Relaxed structures from a DFT study of these cases:
- MoCl5 adsorbed on a full inhibitor layer of HCOOH (bound by HCOOH + OH* → CHO2* + H2O; 4.5 per nm²) on amorphous Al2O3 with 7.2 OH per nm²
- the reaction [CHO2]* + MoCl5 → Cl* + [CHO2]MoCl4* at a full inhibitor layer of HCOOH (bound by HCOOH + OH* → CHO2* + H2O; 4.5 per nm²) on amorphous Al2O3 with 7.2 OH per nm²
- the reaction O-H* + MoCl5 → O-MoCl4* + HCl at a full inhibitor layer of HCOOH (bound by HCOOH + OH* → CHO2* + H2O; 4.5 per nm²) on amorphous Al2O3 with 7.2 OH per nm²
- MoCl5 adsorbed on a full inhibitor layer of HCOOH (bound by HCOOH + OH* → CHO2* + H2O; 4.5 per nm²), less one molecule per cell, on amorphous Al2O3 with 7.2 OH per nm²
- the reaction [CHO2]* + MoCl5 → Cl* + [CHO2]MoCl4* at a full inhibitor layer of HCOOH (bound by HCOOH + OH* → CHO2* + H2O; 4.5 per nm²), less one molecule per cell, on amorphous Al2O3 with 7.2 OH per nm²
- the reaction MoCl5 → MoCl4* + Cl* at a full inhibitor layer of HCOOH (bound by HCOOH + OH* → CHO2* + H2O; 4.5 per nm²), less one molecule per cell, on amorphous Al2O3 with 7.2 OH per nm²
- the reaction O-H* + MoCl5 → O-MoCl4* + HCl at a full inhibitor layer of HCOOH (bound by HCOOH + OH* → CHO2* + H2O; 4.5 per nm²), less one molecule per cell, on amorphous Al2O3 with 7.2 OH per nm²

They can include metastable forms and reference structures, such as a clean host or a free molecule. Learned potentials proposed many of the starting structures, and made any amorphous part.

A slab (Al36C4Cl4H13MoO65, net moment 1 μB), relaxed in r2SCAN+rVV10 with the first 52 atoms held:
123
Lattice="10.3634 0 0 -0.0736 10.699 0 0 0 30" pbc="T T F"
H 0.559 4.656 6
H 9.607 0.713 6.199
H 5.632 10.403 6.731
O 0.467 5.129 6.829
O 9.748 10.666 6.761
H 9.216 6.821 7.071
O 5.081 10.394 7.52
H 5.85 3.325 7.611
H 1.074 0.032 7.696
O 8.667 6.339 7.703
O 9.895 2.857 7.856
O 7.309 9.059 7.923
O 7.394 1.112 8.008
O 5.21 2.731 8.013
O 2.407 3.369 8.13
Al 9.449 4.684 8.081
Al 1.776 5.05 8.104
O 2.843 6.349 8.106
Al 8.641 10.293 8.097
O 1.708 0.529 8.281
Al 1.059 2.227 8.485
Al 5.694 1.061 8.626
O 7.882 4.029 8.639
O 9.609 8.793 8.656
Al 8.473 2.212 8.85
Al 5.698 9.097 8.78
Al 8.071 7.672 8.858
O 3.776 9.044 9.201
Al 3.864 3.176 9.336
O 0.419 4.942 9.326
O 9.387 0.712 9.424
Al 3.141 7.388 9.432
O 4.031 1.361 9.509
O 6.329 7.542 9.528
Al 2.936 10.63 9.5
O 5.972 10.427 9.972
Al 6.879 4.149 10.114
O 0.801 2.328 10.245
O 5.134 4.168 10.174
Al 10.305 8.272 10.16
O 1.593 7.613 10.329
O 9.011 7.104 10.36
O 7.605 2.534 10.503
O 2.728 4.054 10.619
Al 0.226 0.58 10.739
O 4.096 6.629 10.674
Al 0.954 4.024 10.781
O 1.936 10.629 10.955
O 7.274 5.504 11.122
Al 5.875 6.843 11.183
O 9.971 9.604 11.252
Al 4.009 4.947 11.604
Al 5.933 10.14 11.65
Al 8.884 5.947 11.716
O 10.057 4.576 11.953
Al 8.085 1.821 12.106
Al 1.989 7.27 12.066
O 6.401 8.421 12.15
O 9.794 1.303 12.262
O 6.969 0.549 12.548
O 4.405 10.499 12.498
O 2.475 5.646 12.559
O 5.232 5.97 12.613
O 0.268 7.443 12.658
Al 2.54 10.39 12.684
O 4.505 3.569 12.766
Al 10.082 9.158 12.899
O 2.74 8.519 13.048
O 2.31 1.452 13.193
O 7.686 3.141 13.22
O 8.616 5.952 13.568
O 0.873 10.226 13.554
Al 6.024 3.286 13.729
Al 3.511 2.523 13.753
Al 9.669 4.375 13.806
Al 7.086 8.408 13.804
Al 0.46 1.219 13.855
O 8.829 8.6 13.998
Al 5.214 0.129 14.103
Al 2.271 5.397 14.291
Al 5.143 6.11 14.314
O 0.143 2.912 14.364
Al 10.013 7.065 14.423
O 5.067 1.861 14.452
O 0.571 5.528 14.52
O 6.512 9.834 14.692
H 1.628 3.346 14.8
O 2.583 3.702 14.758
O 6.528 7.089 14.8
O 6.015 4.647 14.856
O 3.51 6.556 14.854
Al 2.836 8.339 14.917
O 3.709 10.013 14.911
O 9.042 0.978 14.998
Al 7.552 5.587 15.223
O 1.023 8.058 15.192
O 8.747 4.268 15.477
Al 7.834 10.538 15.634
O 1.429 1.037 15.655
Al 9.257 2.582 15.774
H 3.608 10.342 15.883
H 0.768 8.511 16.043
O 9.043 6.733 16.077
O 6.699 0.65 16.75
C 1.195 1.551 16.761
O 3.138 8.284 16.753
O 8.686 9.508 16.767
O 0.176 2.273 17.04
O 7.86 2.513 17.055
C 6.88 1.78 17.282
O 0.448 9.401 17.419
O 3.552 10.392 17.393
Cl 6.826 5.726 17.547
C 9.675 9.822 17.546
H 1.905 1.375 17.576
C 3.34 9.195 17.628
Mo 9.259 6.014 17.729
Cl 1.165 6.076 17.721
H 6.119 2.129 17.987
H 9.429 10.504 18.379
H 3.323 8.843 18.67
Cl 9.237 4.181 19.039
Cl 8.992 7.531 19.351

A slab (Al36C4Cl5H14MoO65, net moment 1 μB), relaxed in r2SCAN+rVV10 with the first 52 atoms held:
125
Lattice="10.3634 0 0 -0.0736 10.699 0 0 0 30" pbc="T T F"
H 0.559 4.656 6
H 9.607 0.713 6.199
H 5.632 10.403 6.731
O 0.467 5.129 6.829
O 9.748 10.666 6.761
H 9.216 6.821 7.071
O 5.081 10.394 7.52
H 5.85 3.325 7.611
H 1.074 0.032 7.696
O 8.667 6.339 7.703
O 9.895 2.857 7.856
O 7.309 9.059 7.923
O 7.394 1.112 8.008
O 5.21 2.731 8.013
O 2.407 3.369 8.13
Al 9.449 4.684 8.081
Al 1.776 5.05 8.104
O 2.843 6.349 8.106
Al 8.641 10.293 8.097
O 1.708 0.529 8.281
Al 1.059 2.227 8.485
Al 5.694 1.061 8.626
O 7.882 4.029 8.639
O 9.609 8.793 8.656
Al 8.473 2.212 8.85
Al 5.698 9.097 8.78
Al 8.071 7.672 8.858
O 3.776 9.044 9.201
Al 3.864 3.176 9.336
O 0.419 4.942 9.326
O 9.387 0.712 9.424
Al 3.141 7.388 9.432
O 4.031 1.361 9.509
O 6.329 7.542 9.528
Al 2.936 10.63 9.5
O 5.972 10.427 9.972
Al 6.879 4.149 10.114
O 0.801 2.328 10.245
O 5.134 4.168 10.174
Al 10.305 8.272 10.16
O 1.593 7.613 10.329
O 9.011 7.104 10.36
O 7.605 2.534 10.503
O 2.728 4.054 10.619
Al 0.226 0.58 10.739
O 4.096 6.629 10.674
Al 0.954 4.024 10.781
O 1.936 10.629 10.955
O 7.274 5.504 11.122
Al 5.875 6.843 11.183
O 9.971 9.604 11.252
Al 4.009 4.947 11.604
Al 8.88 5.931 11.703
Al 5.955 10.139 11.659
O 10.039 4.539 11.929
Al 8.076 1.828 12.075
Al 1.957 7.285 12.078
O 9.783 1.304 12.235
O 6.398 8.417 12.156
O 2.448 5.659 12.543
O 4.422 10.509 12.5
O 7.009 0.544 12.551
O 5.223 5.98 12.628
O 4.551 3.576 12.745
O 0.244 7.504 12.731
Al 2.562 10.379 12.697
Al 10.045 9.199 12.93
O 2.749 8.513 13.048
O 2.31 1.457 13.202
O 7.724 3.148 13.192
O 8.661 5.99 13.494
O 0.891 10.234 13.574
Al 0.45 1.23 13.737
Al 3.532 2.546 13.71
Al 6.065 3.314 13.761
Al 9.551 4.328 13.779
Al 7.012 8.399 13.84
Al 5.187 0.16 14.121
O 8.701 8.977 14.057
O 0.226 2.902 14.328
Al 2.265 5.394 14.273
Al 5.177 6.089 14.342
O 5.054 1.881 14.442
O 0.564 5.416 14.527
Al 10.029 6.928 14.457
H 1.641 3.357 14.701
O 2.61 3.706 14.72
O 6.425 9.856 14.708
O 3.563 10.095 14.842
O 6.036 4.64 14.906
O 3.51 6.544 14.859
O 6.507 7.093 14.864
Al 2.802 8.309 14.904
O 9.358 0.923 15.056
O 1.023 7.961 15.216
O 8.684 4.116 15.439
Al 8.043 10.406 15.351
Al 7.549 5.569 15.588
H 3.146 10.616 15.554
Al 9.495 2.575 15.78
O 8.954 6.773 15.909
O 1.886 1.162 15.975
H 0.942 7.933 16.228
O 7.006 1.025 16.378
H 8.708 7.605 16.352
O 3.194 8.454 16.713
O 8.32 9.333 16.768
C 1.679 1.893 16.925
O 0.588 2.616 17.054
C 7.362 1.647 17.385
O 8.532 2.216 17.444
H 2.396 2.014 17.746
Cl 6.768 5.559 17.677
O 1.285 7.903 17.759
C 2.49 8.174 17.751
C 7.87 9.303 18.005
H 6.688 1.83 18.22
Cl 9.69 4.822 18.4
H 7.841 8.283 18.42
H 3.049 8.201 18.699
O 7.529 10.264 18.663
Cl 0.086 0.512 18.992
Mo 9.927 2.729 19.069
Cl 1.307 3.177 20.441
Cl 8.365 2.634 20.667
